Relaxed crystal structures

ErOF (R-3m), relaxed in r2SCAN:
{"group": "R-3m", "cell": {"a": 3.747, "c": 18.659}, "sites": [["Er", "6c", 0, 0, 0.2413], ["O", "6c", 0, 0, 0.1213], ["F", "6c", 0, 0, 0.3696]]}

Tl2O (R-3m), relaxed in r2SCAN:
{"group": "R-3m", "cell": {"a": 3.542, "c": 39.431}, "sites": [["Tl", "6c", 0, 0, 0.7115], ["Tl", "6c", 0, 0, 0.1214], ["O", "6c", 0, 0, 0.4165]]}

PtO2 (R-3m), relaxed in r2SCAN:
{"group": "R-3m", "cell": {"a": 3.122, "c": 26.025}, "sites": [["O", "6c", 0, 0, 0.7153], ["O", "6c", 0, 0, 0.1206], ["Pt", "6c", 0, 0, 0.418]]}

ThNF (R-3m), relaxed in r2SCAN:
{"group": "R-3m", "cell": {"a": 3.952, "c": 22.915}, "sites": [["Th", "6c", 0, 0, 0.1026], ["N", "6c", 0, 0, 0.2045], ["F", "6c", 0, 0, 0.3833]]}

TaON (R-3m), relaxed in r2SCAN:
{"group": "R-3m", "cell": {"a": 3.511, "c": 17.128}, "sites": [["Ta", "6c", 0, 0, 0.2442], ["N", "6c", 0, 0, 0.1223], ["O", "6c", 0, 0, 0.373]]}
